Relaxed structures: Cmcm BaZnOS(010) on Fd-3m Ge(100)

2 cells of BaZnOS(010) on 3 of Ge(100), with [100] along [011]; the film is strained by +1.8% and −1.5% in the plane and −0.3% along its normal. The learned potential PET-MAD placed the film on the substrate, for up to three pairs of terminations. DFT then relaxed up to 6 Å on each side of the interface, with the rest of the substrate held and the rest of the film rigid, and the same atoms of each slab alone.

The strained slab of Cmcm BaZnOS(010) alone (12 Ba, 12 O, 12 S and 12 Zn atoms), relaxed in r2SCAN+rVV10:
48
Lattice="4.0008 0 0 0 12.0024 0 0 0 30.72" pbc="T T F"
S 1.094 3.007 6.528
S 1.094 9.008 6.527
Ba 1.096 0.006 7.696
Zn 3.094 3.006 7.666
Ba 1.096 6.007 7.697
Zn 3.095 9.007 7.666
O 3.094 1.473 8.965
O 3.093 4.535 8.969
O 3.095 7.474 8.966
O 3.094 10.536 8.969
Zn 3.095 0.005 10.274
Ba 1.094 3.007 10.289
Zn 3.095 6.007 10.275
Ba 1.095 9.008 10.289
S 1.094 0.007 11.45
S 1.094 6.008 11.45
S 3.095 3.007 12.872
S 3.095 9.008 12.872
Ba 3.095 0.005 13.992
Ba 3.095 6.007 13.992
Zn 1.094 3.007 14.073
Zn 1.094 9.008 14.073
O 1.093 1.504 15.343
O 1.093 7.505 15.343
O 1.096 4.503 15.353
O 1.096 10.504 15.353
Zn 1.095 0.006 16.621
Zn 1.095 6.007 16.621
Ba 3.095 3.006 16.702
Ba 3.095 9.008 16.702
S 3.095 0.006 17.822
S 3.095 6.008 17.822
S 1.094 3.007 19.269
S 1.094 9.008 19.269
Ba 1.098 0.008 20.413
Zn 3.094 3.007 20.442
Ba 1.098 6.009 20.413
Zn 3.094 9.008 20.442
O 3.088 1.53 21.736
O 3.094 4.479 21.747
O 3.088 7.531 21.736
O 3.094 10.48 21.747
Zn 3.092 0.006 23.039
Ba 1.096 3.005 23.011
Zn 3.092 6.007 23.039
Ba 1.096 9.006 23.011
S 1.093 0.007 24.186
S 1.093 6.008 24.186
